Relaxed point defects in Ga4Sb2TeGe (I-4)

Each is one defect in a periodic cell, named by the atoms that it adds and removes. Nearby atoms may have rearranged, and its site needn't be the most stable one. Unless it was free, the lattice is the bulk crystal's, which may come from another functional.

One Ga vacancy (Ga23Ge6Sb12Te6, charge -3), relaxed in r2SCAN:
47
Lattice="3.0259 -9.0776 -6.0413 3.0259 9.0776 -6.0413 9.0776 -3.0259 6.0413" pbc="T T T"
Sb 6.051 -2.997 -9.048
Ga 7.816 -1.4 -7.773
Ga 4.452 1.557 -7.744
Ga 4.483 -4.611 -7.641
Sb 9.09 -3.013 -6.054
Te 6.057 -0.001 -6.072
Te 6.021 -6.103 -6.002
Sb 3.022 -3.061 -6.013
Sb 3.024 3.023 -6.037
Sb 3.263 -8.906 -5.798
Ga 7.5 -4.438 -4.471
Ga 13.636 -4.344 -4.456
Ga 10.674 -1.652 -4.412
Ga 4.591 -1.623 -4.405
Ga 7.522 1.654 -4.443
Ga 4.586 4.442 -4.401
Ge 5.772 -8.858 -3.313
Sb 3.158 -6.215 -3.224
Sb 9.041 -6.08 -3.001
Ge 6.036 -3.067 -3.035
Ge 12.133 -3.033 -3.009
Sb 3.012 -0.018 -2.97
Sb 9.067 -0.017 -3.029
Ge 6.059 3.022 -3.039
Ga 7.343 -7.781 -1.721
Ga 4.566 -4.564 -1.707
Ga 10.739 -4.521 -1.643
Ga 7.391 -1.57 -1.631
Ga 4.647 1.626 -1.599
Ga 10.705 1.567 -1.629
Ga 7.447 4.49 -1.64
Ga 10.816 -10.642 -1.512
Ga 1.259 -1.508 -1.524
Sb 6.068 -6.07 -0.074
Te 9.118 -9.078 0.022
Te 3.031 -3.023 -0.011
Te 9.08 -3.031 -0.003
Sb 6.009 -0.016 0.029
Te 9.077 3.019 0.021
Ga 7.571 -4.684 1.627
Ga 10.544 -1.379 1.669
Ga 7.603 1.359 1.667
Ga 10.575 -7.488 1.768
Ga 4.394 -1.34 1.766
Ge 9.063 -6.027 3.029
Sb 6.077 -3.011 3.041
Ge 9.073 -0.013 3.077

One Ga vacancy (Ga23Ge6Sb12Te6, charge -2, atomic moments summing to 0.6 μB), relaxed in r2SCAN:
47
Lattice="3.0259 -9.0776 -6.0413 3.0259 9.0776 -6.0413 9.0776 -3.0259 6.0413" pbc="T T T"
Sb 6.008 -3.016 -9.064
Ga 4.453 1.569 -7.756
Ga 7.666 -1.456 -7.689
Ga 4.472 -4.639 -7.623
Te 5.994 -6.142 -5.966
Sb 3.028 -3.063 -6.02
Sb 9.08 -3.013 -6.049
Te 6.022 0.009 -6.049
Sb 3.245 -8.902 -5.834
Ga 7.473 -4.447 -4.482
Ga 13.626 -4.321 -4.483
Ga 4.573 -1.641 -4.382
Ga 10.669 -1.635 -4.42
Ga 7.517 1.65 -4.432
Ga 4.577 4.44 -4.403
Sb 3.202 -6.24 -3.207
Ge 5.97 -9.046 -3.071
Sb 9.058 -6.054 -3.026
Ge 6.038 -3.071 -3.034
Ge 12.133 -3.02 -3.021
Sb 3.007 -0.016 -2.977
Sb 9.073 -0.007 -3.03
Ge 6.044 3.021 -3.048
Ga 7.406 -7.646 -1.651
Ga 4.564 -4.554 -1.711
Ga 7.427 4.503 -1.663
Ga 10.749 -4.513 -1.646
Ga 7.413 -1.583 -1.646
Ga 4.615 1.646 -1.608
Ga 10.703 1.577 -1.628
Ga 10.802 -10.62 -1.538
Ga 1.254 -1.499 -1.544
Te 9.121 -9.065 0.012
Sb 6.043 -6.031 -0.042
Te 3.009 -3.023 -0.031
Te 9.09 -3.033 -0.004
Sb 6.03 0.009 -0.022
Sb 12.096 -0.002 -0.005
Te 9.056 3.045 0.012
Ga 7.604 -4.682 1.637
Ga 4.442 -1.367 1.618
Ga 10.546 -1.375 1.669
Ga 7.603 1.359 1.659
Ga 10.613 -7.503 1.752
Ge 9.086 -6.048 3.023
Sb 6.07 -2.993 3.027
Ge 9.07 -0.013 3.067

One interstitial Te atom (Ga24Ge6Sb12Te7, charge -2), relaxed in r2SCAN:
49
Lattice="3.0259 -9.0776 -6.0413 3.0259 9.0776 -6.0413 9.0776 -3.0259 6.0413" pbc="T T T"
Sb 6.077 2.997 -9.002
Sb 6.366 -2.992 -8.784
Ga 4.251 -4.484 -8.056
Ga 4.416 1.559 -7.464
Ga 7.99 -1.471 -7.45
Sb 3.116 -2.992 -6.179
Te 5.961 -6.073 -5.974
Te 6.108 -0.037 -6.004
Te 12.14 -0.041 -5.995
Sb 9.237 -3.167 -5.902
Sb 9.022 3.015 -5.91
Sb 3.028 8.88 -5.905
Ga 7.477 -4.491 -4.381
Ga 4.594 -1.663 -4.404
Ga 4.563 4.509 -4.444
Ga 4.571 -7.748 -4.339
Ga 10.76 -1.707 -4.344
Ga 7.463 1.6 -4.338
Ga 13.77 -4.368 -3.959
Sb 9.098 -0.1 -3.1
Ge 5.908 3.021 -3.123
Ge 6.079 -3.02 -3.01
Sb 2.991 -0.023 -3.025
Ge 6.094 -9.02 -2.945
Sb 9.023 -6.034 -2.889
Ge 12.189 -2.937 -2.829
Ga 10.938 1.34 -1.921
Ga 7.246 4.596 -1.892
Ga 4.717 -4.498 -1.605
Ga 10.681 -4.399 -1.574
Ga 1.398 -1.658 -1.64
Ga 7.48 -1.565 -1.609
Ga 4.542 1.663 -1.642
Ga 10.607 -10.833 -1.453
Ga 7.413 -7.566 -1.494
Te 9.559 3.495 -1.461
Sb 6.075 0.149 -0.119
Te 8.983 -3.066 0.03
Te 3.083 -2.997 -0.004
Sb 12.01 0.059 0.109
Ga 10.78 -7.491 1.494
Ga 4.467 -1.135 1.506
Te 9.593 2.44 1.527
Ga 10.414 -1.451 1.66
Ga 7.381 1.166 1.951
Ga 7.378 -4.884 2.07
Ge 9.322 -6.169 2.837
Sb 5.887 -2.824 2.854
Ge 8.92 -0.31 3.231

One interstitial Te atom (Ga24Ge6Sb12Te7, charge -1, atomic moments summing to 0.6 μB), loosely relaxed in r2SCAN:
49
Lattice="3.0259 -9.0776 -6.0413 3.0259 9.0776 -6.0413 9.0776 -3.0259 6.0413" pbc="T T T"
Sb 6.035 -0.191 -11.923
Ge 9.104 0.017 -8.991
Sb 6.064 2.996 -9.008
Sb 6.322 -3.044 -8.808
Ga 4.438 -4.634 -7.777
Ga 7.926 -1.488 -7.469
Ga 4.408 1.532 -7.503
Sb 3.13 -3.014 -6.142
Te 6.015 -6.102 -5.962
Te 6.091 -0.031 -6.015
Te 12.133 -0.023 -5.987
Sb 9.224 -3.147 -5.927
Sb 9.032 3.027 -5.93
Ga 4.552 4.471 -4.475
Ga 7.483 -4.44 -4.373
Ga 10.749 -1.704 -4.351
Ga 4.581 -1.639 -4.388
Ga 7.468 1.602 -4.355
Ga 4.558 -7.761 -4.325
Ga 13.723 -4.425 -3.954
Sb 9.069 -0.103 -3.1
Ge 5.919 3.016 -3.137
Ge 6.047 -3.019 -3.002
Sb 2.983 -0.003 -3.013
Sb 8.979 -6.033 -2.881
Ge 12.159 -2.966 -2.847
Ga 10.873 1.396 -1.96
Ga 7.25 4.582 -1.891
Ga 4.59 1.631 -1.655
Ga 4.693 -4.506 -1.605
Ga 10.702 -4.464 -1.595
Ga 1.38 -1.622 -1.622
Ga 7.448 -1.572 -1.607
Ga 7.384 -7.6 -1.499
Ga 10.664 -10.754 -1.44
Te 9.567 3.579 -1.289
Sb 6.061 0.108 -0.084
Te 9.029 -3.05 0.026
Te 3.062 -3.004 -0.007
Sb 12.003 0.062 0.039
Te 9.555 2.377 1.39
Ga 10.744 -7.463 1.531
Ga 4.47 -1.208 1.535
Ga 10.453 -1.398 1.668
Ga 7.558 -4.709 1.801
Ga 7.339 1.19 1.962
Ge 9.273 -6.119 2.855
Sb 5.963 -2.87 2.892
Ge 8.966 -0.207 3.214

One interstitial Sb atom (Ga24Ge6Sb13Te6, charge +1), loosely relaxed in r2SCAN:
49
Lattice="3.0259 -9.0776 -6.0413 3.0259 9.0776 -6.0413 9.0776 -3.0259 6.0413" pbc="T T T"
Sb 6.084 -3.035 -9.107
Ge 8.999 -0.04 -9.074
Sb 6.045 3.018 -9.072
Ga 4.467 -4.556 -7.703
Ga 7.682 -1.519 -7.656
Ga 4.428 1.391 -7.698
Sb 3.091 2.978 -6.08
Te 5.984 -5.988 -6.027
Sb 9.092 -3.052 -6.01
Te 6.064 -0.028 -6.044
Sb 8.967 3.038 -5.972
Te 5.981 6.038 -6.043
Sb 9.23 -6.518 -5.229
Ga 4.467 -1.541 -4.459
Ga 4.589 -7.649 -4.411
Ga 13.683 -4.346 -4.43
Ga 10.651 -1.646 -4.414
Ga 7.45 1.625 -4.352
Ga 4.603 4.376 -4.405
Ga 7.28 -4.169 -4.332
Ge 12.107 -3.064 -3.083
Sb 2.883 0.025 -3.113
Ge 5.843 -2.824 -2.957
Sb 9.115 0.017 -3.048
Ge 6.02 2.995 -2.96
Sb 9.076 6.013 -3.044
Sb 8.584 -5.812 -2.637
Ga 10.977 1.465 -1.832
Ga 10.654 -10.531 -1.668
Ga 10.692 -4.483 -1.679
Ga 1.337 -1.567 -1.662
Ga 7.456 -1.494 -1.66
Ga 4.514 1.52 -1.71
Ga 4.615 -4.465 -1.611
Ga 7.487 4.418 -1.588
Ga 7.218 -7.74 -1.475
Te 9.56 3.101 -0.263
Sb 12.131 -6.036 -0.104
Te 9.045 -2.987 -0.051
Te 9.069 -9.075 -0.017
Sb 5.838 -0.113 -0.044
Sb 0.038 0.078 -0.046
Ga 10.646 -7.437 1.533
Ga 10.502 -1.358 1.535
Ga 8.361 1.482 1.5
Ga 7.629 -4.67 1.592
Ga 4.402 -1.473 1.696
Ge 9.19 -6.053 2.859
Ge 9.193 -0.071 3.094

One interstitial Sb atom (Ga24Ge6Sb13Te6, charge -1), loosely relaxed in r2SCAN:
49
Lattice="3.0259 -9.0776 -6.0413 3.0259 9.0776 -6.0413 9.0776 -3.0259 6.0413" pbc="T T T"
Sb 6.054 2.969 -9.07
Sb 6.276 -3.146 -8.836
Ga 4.44 -4.719 -7.678
Ga 7.677 -1.249 -7.656
Ga 4.459 1.4 -7.631
Sb 3.077 -3.111 -6.072
Sb 8.873 -2.858 -6.068
Sb 9.105 2.948 -6.072
Te 6.056 5.985 -6.063
Te 6.081 -6.137 -6.039
Te 12.114 -0.089 -6.047
Te 6.027 0.012 -5.998
Sb 3.063 8.89 -5.947
Te 11.258 -4.66 -5.747
Ga 4.541 4.327 -4.48
Ga 4.592 -7.736 -4.426
Ga 7.531 -4.474 -4.421
Ga 10.687 -1.78 -4.399
Ga 4.614 -1.741 -4.399
Ga 7.576 1.594 -4.379
Ga 13.801 -4.614 -4.175
Ge 6.111 -9.053 -3.081
Sb 9.193 -6.116 -3.109
Sb 9.108 -0.092 -3.052
Ge 5.998 2.959 -3.135
Ge 6.073 -3.12 -3.014
Ge 12.229 -3.115 -2.994
Sb 3.068 -0.09 -3.011
Ga 7.092 4.721 -1.942
Ga 10.729 1.505 -1.77
Ga 7.524 -7.623 -1.683
Ga 7.45 -1.622 -1.654
Ga 4.699 1.532 -1.658
Ga 4.669 -4.559 -1.63
Ga 10.773 -4.542 -1.644
Ga 1.393 -1.647 -1.645
Ga 10.698 -10.78 -1.504
Sb 12.087 -0.101 -0.076
Sb 6.107 -0.013 -0.053
Te 9.084 -3.112 -0.032
Sb 9.848 2.241 0.539
Ga 4.509 -1.366 1.54
Ga 10.566 -7.5 1.588
Ga 7.602 -4.715 1.606
Ga 10.561 -1.494 1.647
Ga 7.721 1.14 1.71
Ge 9.108 -6.102 2.943
Sb 6.019 -3.029 2.909
Ge 9.068 -0.266 3.161

One interstitial Sb atom (Ga24Ge6Sb13Te6, charge -3), loosely relaxed in r2SCAN:
49
Lattice="3.0259 -9.0776 -6.0413 3.0259 9.0776 -6.0413 9.0776 -3.0259 6.0413" pbc="T T T"
Ge 9.101 0.018 -8.93
Sb 6.023 3.048 -8.921
Sb 6.26 -2.911 -8.793
Ga 4.277 -4.478 -7.887
Ga 7.868 -1.403 -7.373
Ga 4.397 1.59 -7.361
Sb 3.108 -3.03 -6.012
Te 6.046 6.088 -5.995
Te 6.002 -6.031 -5.911
Sb 9.184 -3.127 -5.901
Te 12.118 -0.023 -5.937
Te 6.137 0.096 -5.889
Sb 9.034 3.061 -5.853
Ga 4.36 4.57 -4.456
Ga 4.601 -1.572 -4.382
Ga 4.623 -7.641 -4.253
Ga 7.464 -4.42 -4.309
Ga 10.84 -1.865 -4.34
Ga 13.9 -4.193 -4.16
Ga 7.65 1.856 -3.912
Sb 9.165 -0.254 -3.184
Sb 2.973 0.073 -3.058
Ge 5.696 3.112 -3.15
Ge 6.035 -2.964 -2.959
Sb 9.029 6.098 -3.02
Sb 8.94 -6.031 -2.841
Ge 12.356 -2.926 -2.835
Ga 11.369 -5.082 -2.294
Ga 10.797 1.413 -1.939
Ga 7.118 4.665 -1.907
Ga 4.693 -4.464 -1.552
Ga 1.44 -1.564 -1.648
Ga 7.51 -1.577 -1.566
Ga 4.528 1.664 -1.575
Ga 10.669 -10.676 -1.451
Ga 7.358 -7.585 -1.432
Te 8.502 2.535 -1.339
Sb 5.994 0.042 -0.077
Te 9.111 -3.057 -0.019
Sb 0.159 -0.005 0.065
Sb 11.885 0.137 0.071
Sb 9.493 2.689 1.609
Ga 10.627 -7.405 1.655
Ga 7.661 -4.556 1.651
Ga 10.323 -1.363 1.662
Ga 4.508 -1.279 1.651
Ga 7.275 1.291 1.836
Ge 9.131 -6.021 2.966
Ge 8.849 -0.111 3.15

One interstitial Sb atom (Ga24Ge6Sb13Te6, charge +2, atomic moments summing to 0.5 μB), relaxed in r2SCAN:
49
Lattice="3.0259 -9.0776 -6.0413 3.0259 9.0776 -6.0413 9.0776 -3.0259 6.0413" pbc="T T T"
Sb 5.986 -3.004 -8.948
Ga 7.724 -1.396 -7.69
Ga 4.454 1.486 -7.73
Ga 4.323 -4.63 -7.615
Sb 9.03 -2.999 -6.063
Te 6.048 0.034 -6.09
Sb 3.084 -9.002 -6.017
Te 6.057 -6.023 -6.036
Sb 3.028 -2.978 -6.021
Sb 3.021 6.034 -5.96
Ga 10.605 -1.621 -4.454
Ga 7.487 1.674 -4.459
Ga 4.686 -7.674 -4.35
Ga 7.531 -4.396 -4.398
Ga 13.415 -4.331 -4.354
Ga 4.647 -1.622 -4.43
Ga 4.67 4.355 -4.369
Sb 8.972 -0.045 -3.114
Sb 3.133 0.097 -3.102
Ge 6.139 -9.081 -3.019
Sb 3.105 -6.043 -3.001
Sb 9.054 -6.03 -2.987
Ge 6.091 -3.003 -3.046
Ge 11.995 -2.938 -2.964
Ge 6.083 2.983 -2.976
Sb 9.089 6.03 -2.981
Ga 10.582 1.502 -1.779
Ga 1.575 -1.465 -1.709
Ga 7.348 4.563 -1.653
Ga 10.693 -10.542 -1.629
Ga 7.477 -7.632 -1.586
Ga 4.812 -4.513 -1.647
Ga 10.678 -4.475 -1.597
Ga 7.41 -1.565 -1.597
Ga 4.674 1.59 -1.566
Te 9.123 -9.078 0.04
Sb 6.115 -6.07 0.023
Te 3.278 -3.031 -0.013
Te 9.055 -3.013 0.024
Sb 12.051 -0.062 -0.037
Sb 6.064 0.015 0.018
Te 8.858 3.05 -0.024
Ga 10.618 -7.462 1.658
Ga 7.617 -4.651 1.674
Ga 4.585 -1.379 1.669
Ga 10.477 -1.374 1.67
Ga 7.546 1.401 1.683
Ge 9.149 -6.03 3.009
Ge 9.028 0.009 3.029

One interstitial Sb atom (Ga24Ge6Sb13Te6, charge -2, atomic moments summing to 0.5 μB), loosely relaxed in r2SCAN:
49
Lattice="3.0259 -9.0776 -6.0413 3.0259 9.0776 -6.0413 9.0776 -3.0259 6.0413" pbc="T T T"
Sb 6.007 3.068 -8.957
Ge 9.066 -0.001 -8.943
Sb 6.192 -2.976 -8.777
Ga 4.462 -4.683 -7.585
Ga 7.819 -1.431 -7.402
Ga 4.354 1.645 -7.405
Sb 3.12 -3.04 -6.042
Te 12.122 -0.007 -5.966
Te 6.041 6.077 -6.011
Sb 3.148 9.018 -5.966
Te 6.069 -6.11 -5.889
Sb 9.185 -3.108 -5.925
Te 6.081 0.083 -5.939
Sb 9.02 3.067 -5.894
Ga 10.782 -1.759 -4.371
Ga 4.589 -1.589 -4.375
Ga 4.392 4.541 -4.443
Ga 7.498 -4.405 -4.315
Ga 4.554 -7.688 -4.25
Ga 7.509 1.725 -4.157
Ga 10.328 -7.844 -4.074
Ga 13.839 -4.184 -4.109
Sb 9.121 -0.154 -3.149
Sb 3.002 0.083 -3.055
Ge 5.793 3.13 -3.122
Ge 6.053 -2.962 -2.972
Ge 12.263 -2.87 -2.85
Sb 8.927 -6.033 -2.825
Ga 11.347 -5.062 -2.325
Ga 10.752 1.517 -1.922
Ga 7.208 4.71 -1.915
Ga 1.45 -1.552 -1.658
Ga 4.688 -4.462 -1.586
Ga 7.513 -1.576 -1.559
Ga 4.622 1.625 -1.601
Ga 10.704 -10.674 -1.448
Ga 7.336 -7.606 -1.449
Te 8.468 2.59 -1.13
Te 9.14 -3.055 -0.034
Sb 6.045 0.039 -0.032
Sb 11.869 0.176 0.061
Sb 9.54 2.652 1.543
Ga 10.601 -7.379 1.633
Ga 7.649 -4.543 1.614
Ga 4.474 -1.274 1.62
Ga 10.352 -1.362 1.661
Ge 9.121 -5.979 2.944
Sb 6.038 -2.927 2.981
Ge 8.959 -0.099 3.22

One interstitial Ge atom (Ga24Ge7Sb12Te6, charge +2), relaxed in r2SCAN:
49
Lattice="3.0259 -9.0776 -6.0413 3.0259 9.0776 -6.0413 9.0776 -3.0259 6.0413" pbc="T T T"
Ge 9.095 -0.012 -9.053
Sb 6.071 3.003 -9.063
Sb 6.012 -3.033 -9.01
Ga 7.707 -1.449 -7.671
Ga 4.434 1.454 -7.691
Ga 4.357 -4.632 -7.628
Te 6.04 -0.016 -6.063
Sb 3.033 -9.048 -6.036
Te 6.044 -6.056 -6.027
Sb 3.023 -3.015 -6.026
Sb 9.042 -3.048 -6.041
Te 12.104 -0.016 -6.026
Sb 9.092 2.996 -6.029
Ge 3.018 6.05 -6.012
Ga 4.626 -7.699 -4.375
Ga 7.498 -4.419 -4.379
Ga 4.611 -1.652 -4.411
Ga 10.608 -1.646 -4.439
Ga 7.486 1.623 -4.436
Ga 13.476 -4.333 -4.33
Ga 4.619 4.316 -4.315
Sb 8.995 -0.068 -3.074
Sb 3.1 0.066 -3.079
Sb 9.059 -6.051 -3.002
Ge 6.046 -3.025 -3.007
Ge 12.007 -2.975 -2.958
Ge 6.087 2.947 -2.952
Sb 9.063 6.014 -3.007
Ga 10.65 1.464 -1.762
Ga 1.473 -1.473 -1.741
Ga 10.667 -10.556 -1.64
Ga 7.444 -7.637 -1.617
Ga 4.702 -4.535 -1.641
Ga 10.678 -4.504 -1.594
Ga 7.404 -1.588 -1.586
Ga 4.667 1.55 -1.552
Ga 7.411 4.501 -1.622
Te 3.067 -3.059 0.008
Te 9.059 -3.032 0.023
Sb 6.051 -0.019 0.038
Sb 12.082 -0.045 -0.003
Te 9.028 3.013 0.012
Ga 10.573 -7.478 1.635
Ga 7.597 -4.667 1.646
Ga 4.501 -1.397 1.679
Ga 10.485 -1.386 1.657
Ga 7.58 1.369 1.692
Ge 9.104 -6.057 2.996
Ge 9.047 -0.018 3.049

One interstitial Ge atom (Ga24Ge7Sb12Te6, charge -2), loosely relaxed in r2SCAN:
49
Lattice="3.0259 -9.0776 -6.0413 3.0259 9.0776 -6.0413 9.0776 -3.0259 6.0413" pbc="T T T"
Sb 6.039 2.959 -9.058
Sb 6.303 -3.184 -8.818
Ga 4.439 -4.727 -7.672
Ga 7.653 -1.242 -7.634
Ga 4.393 1.405 -7.631
Sb 3.058 -3.12 -6.06
Sb 8.869 -2.848 -6.058
Sb 9.113 2.953 -6.076
Te 6.056 5.987 -6.067
Te 6.079 -6.149 -6.031
Te 12.116 -0.101 -6.049
Te 5.996 0.034 -5.996
Sb 3.041 8.852 -5.929
Te 11.268 -4.723 -5.787
Ga 4.542 4.3 -4.494
Ga 4.575 -7.753 -4.424
Ga 7.547 -4.486 -4.417
Ga 10.714 -1.828 -4.392
Ga 4.612 -1.743 -4.402
Ga 7.596 1.571 -4.376
Ga 13.776 -4.8 -4.249
Ge 6.1 -9.059 -3.071
Sb 9.222 -6.14 -3.132
Ge 6.023 2.961 -3.145
Ge 12.097 2.963 -3.057
Ge 12.287 -3.185 -3.042
Ge 6.084 -3.117 -3.018
Sb 3.075 -0.076 -3.017
Sb 9.16 -0.072 -3.026
Ga 7.063 4.753 -1.938
Ga 7.535 -7.623 -1.693
Ga 10.782 -4.543 -1.664
Ga 1.392 -1.631 -1.658
Ga 7.459 -1.599 -1.664
Ga 4.72 1.536 -1.657
Ga 4.668 -4.559 -1.638
Ga 10.596 1.659 -1.618
Ga 10.71 -10.792 -1.509
Sb 12.031 -0.046 -0.093
Te 9.1 -3.102 -0.037
Sb 6.142 0.014 -0.036
Ge 9.804 2.311 0.558
Ga 4.518 -1.349 1.532
Ga 10.536 -7.507 1.613
Ga 7.617 -4.706 1.605
Ga 10.57 -1.463 1.647
Ga 7.864 1.22 1.63
Sb 6.012 -3.025 2.901
Ge 9.061 -0.254 3.154

One interstitial Ge atom (Ga24Ge7Sb12Te6, charge -4), relaxed in r2SCAN:
49
Lattice="3.0259 -9.0776 -6.0413 3.0259 9.0776 -6.0413 9.0776 -3.0259 6.0413" pbc="T T T"
Sb 5.989 -0.206 -11.911
Ge 9.102 -0.069 -9.004
Sb 6.046 2.951 -9.037
Sb 6.296 -3.033 -8.821
Ga 4.496 -4.652 -7.664
Ga 7.891 -1.523 -7.393
Ga 4.19 1.969 -7.225
Sb 3.153 -2.987 -6.114
Te 6.113 -0.033 -6.095
Te 6.077 -6.132 -5.971
Sb 9.238 -3.203 -5.953
Sb 9.037 3.014 -5.972
Te 12.108 0.003 -5.92
Ga 4.387 4.383 -4.521
Ga 4.689 -1.602 -4.425
Ga 7.478 1.54 -4.384
Ga 4.548 -7.794 -4.312
Ga 7.532 -4.454 -4.334
Ga 10.756 -1.82 -4.324
Ga 13.604 -4.518 -4
Ge 5.906 3.043 -3.25
Sb 9.157 -0.101 -3.124
Ge 6.078 -3.006 -2.975
Sb 3.054 0.005 -3.011
Sb 9.049 -6.056 -2.855
Ge 12.331 -2.833 -2.783
Ga 11.58 0.66 -2.243
Ga 7.206 4.612 -1.931
Ga 4.676 -4.538 -1.676
Ga 10.809 -4.394 -1.659
Ga 4.7 1.641 -1.669
Ga 1.346 -1.599 -1.647
Ga 7.522 -1.534 -1.629
Ga 7.397 -7.64 -1.535
Ga 10.624 -10.701 -1.386
Te 9.146 3.032 -1.424
Te 3.029 -3.037 -0.047
Te 9.088 -3.036 0.045
Sb 6.153 0.126 -0.04
Sb 11.223 0.703 0.397
Ge 9.465 2.629 1.07
Ga 4.523 -1.245 1.525
Ga 10.746 -7.369 1.613
Ga 7.603 -4.687 1.73
Ga 10.427 -1.38 1.807
Ga 7.601 1.351 1.885
Sb 5.981 -2.904 2.931
Ge 9.135 -6.146 2.977
Ge 8.936 -0.156 3.3

One interstitial Ge atom (Ga24Ge7Sb12Te6, charge +1, atomic moments summing to 0.5 μB), relaxed in r2SCAN:
49
Lattice="3.0259 -9.0776 -6.0413 3.0259 9.0776 -6.0413 9.0776 -3.0259 6.0413" pbc="T T T"
Sb 5.983 -3.032 -8.99
Ga 7.692 -1.436 -7.682
Ga 4.425 1.467 -7.705
Ga 4.33 -4.636 -7.628
Sb 9.034 -3.016 -6.056
Te 6.03 0.006 -6.069
Sb 3.059 -9.067 -6.016
Te 6.039 -6.055 -6.033
Te 12.123 -0.025 -6.017
Sb 9.11 2.983 -6.01
Ge 3.005 6.003 -5.943
Ga 4.636 -7.709 -4.356
Ga 7.523 -4.421 -4.406
Ga 13.454 -4.399 -4.392
Ga 4.608 -1.642 -4.412
Ga 10.607 -1.641 -4.428
Ga 7.472 1.639 -4.425
Ga 4.617 4.387 -4.408
Sb 9.011 -0.031 -3.064
Ge 6.104 -9.108 -3.02
Sb 3.078 -6.06 -2.993
Sb 9.047 -6.063 -2.99
Ge 6.08 -3.025 -3.046
Ge 12.032 -2.996 -2.991
Sb 3.064 0.023 -3.049
Ge 6.028 2.994 -3.011
Sb 9.073 6.005 -2.984
Ga 10.614 1.532 -1.684
Ga 10.693 -10.579 -1.618
Ga 7.444 -7.65 -1.593
Ga 4.787 -4.523 -1.636
Ga 10.682 -4.497 -1.604
Ga 1.497 -1.56 -1.632
Ga 7.412 -1.575 -1.608
Ga 4.65 1.563 -1.597
Ga 7.335 4.52 -1.649
Sb 12.086 -6.044 0.027
Te 3.224 -3.058 -0.001
Te 9.049 -3.036 0.017
Sb 12.047 -0.054 -0.019
Sb 6.047 0 0.008
Te 8.887 3.033 -0.021
Ga 10.572 -7.485 1.663
Ga 7.614 -4.679 1.67
Ga 4.566 -1.401 1.662
Ga 10.485 -1.404 1.667
Ga 7.551 1.374 1.669
Ge 9.117 -6.063 3.033
Ge 9.025 -0.02 3.032

One interstitial Ge atom (Ga24Ge7Sb12Te6, charge -1, atomic moments summing to 0.5 μB), loosely relaxed in r2SCAN:
49
Lattice="3.0259 -9.0776 -6.0413 3.0259 9.0776 -6.0413 9.0776 -3.0259 6.0413" pbc="T T T"
Sb 6.056 2.969 -9.063
Sb 6.128 -3.154 -9.003
Ga 4.419 -4.708 -7.667
Ga 7.619 -1.376 -7.717
Ga 4.434 1.401 -7.648
Sb 3.065 -3.105 -6.05
Sb 8.917 -2.91 -6.096
Te 6.085 -6.122 -6.04
Te 12.114 -0.084 -6.031
Te 6.036 -0.018 -6.046
Sb 9.096 2.961 -6.046
Sb 3.064 8.91 -5.981
Te 11.262 -4.948 -5.71
Ga 4.563 4.318 -4.507
Ga 4.591 -7.737 -4.416
Ga 7.559 -4.482 -4.408
Ga 4.633 -1.727 -4.408
Ga 10.641 -1.745 -4.395
Ga 7.553 1.577 -4.39
Ga 13.65 -4.569 -4.333
Ge 6.075 -9.089 -3.053
Sb 9.149 -6.165 -3.053
Ge 6.026 2.987 -3.123
Ge 12.115 2.964 -3.052
Ge 6.1 -3.102 -3.023
Ge 12.181 -3.101 -3.012
Sb 3.095 -0.065 -3.02
Sb 9.125 -0.042 -3.015
Ga 7.204 4.72 -1.944
Ga 10.761 -4.562 -1.652
Ga 1.415 -1.63 -1.673
Ga 4.721 1.552 -1.65
Ga 7.47 -7.658 -1.637
Ga 4.692 -4.552 -1.643
Ga 7.466 -1.601 -1.649
Ga 10.658 1.624 -1.62
Ga 10.712 -10.735 -1.514
Sb 12.087 -0.087 -0.089
Te 3.057 -3.074 -0.03
Te 9.111 -3.099 -0.028
Sb 6.144 0.02 -0.033
Ge 9.893 2.136 0.621
Ga 10.555 -7.493 1.621
Ga 7.637 -4.714 1.61
Ga 10.587 -1.464 1.646
Ga 4.523 -1.336 1.554
Ga 7.789 1.208 1.71
Sb 6.068 -3.002 2.901
Ge 9.085 -0.242 3.156

Te in place of one Ga atom (Ga23Ge6Sb12Te7, charge +1), relaxed in r2SCAN:
48
Lattice="3.0259 -9.0776 -6.0413 3.0259 9.0776 -6.0413 9.0776 -3.0259 6.0413" pbc="T T T"
Sb 6.034 -3.004 -9.123
Ge 9.073 -0.159 -8.917
Sb 5.815 3.068 -8.824
Ga 4.427 -4.566 -7.735
Ga 7.6 -1.555 -7.577
Ga 4.273 1.344 -7.524
Te 6.467 -5.708 -6.48
Sb 3.052 -3.061 -6.053
Sb 9.145 -2.995 -6.005
Te 6.044 -0.02 -5.992
Te 12.09 0.013 -6.018
Te 6.05 6.019 -6.032
Ga 7.609 1.646 -4.455
Te 4.537 -7.581 -4.403
Ga 7.553 -4.387 -4.432
Ga 13.501 -4.429 -4.372
Ga 4.564 -1.666 -4.392
Ga 10.654 -1.604 -4.373
Ga 4.591 4.381 -4.384
Sb 9.072 -6.077 -3.069
Ge 6.052 -3.05 -3.057
Ge 6.148 3.009 -3.106
Ge 12.045 -3.055 -3.005
Sb 3.035 0.002 -3.021
Sb 9.07 -0.011 -3.002
Ge 12.084 3.044 -3.002
Sb 9.064 6.069 -3.013
Ga 4.794 1.526 -1.755
Ga 7.459 -7.605 -1.652
Ga 10.68 -10.469 -1.648
Ga 4.7 -4.487 -1.623
Ga 10.685 -4.549 -1.62
Ga 1.44 -1.582 -1.636
Ga 7.416 -1.601 -1.624
Ga 10.711 1.554 -1.62
Ga 7.42 4.49 -1.634
Sb 11.965 5.96 -0.073
Sb 6.109 -6.048 -0.034
Te 9.078 -3.05 -0.006
Sb 6.048 -0.01 -0.016
Te 9.063 3.021 -0.019
Sb 12.046 -0.004 0.062
Ga 10.515 -7.404 1.622
Ga 7.614 -4.638 1.64
Ga 4.47 -1.387 1.604
Ga 7.615 1.373 1.609
Ga 10.491 -1.415 1.674
Ge 9.065 0.019 3.015
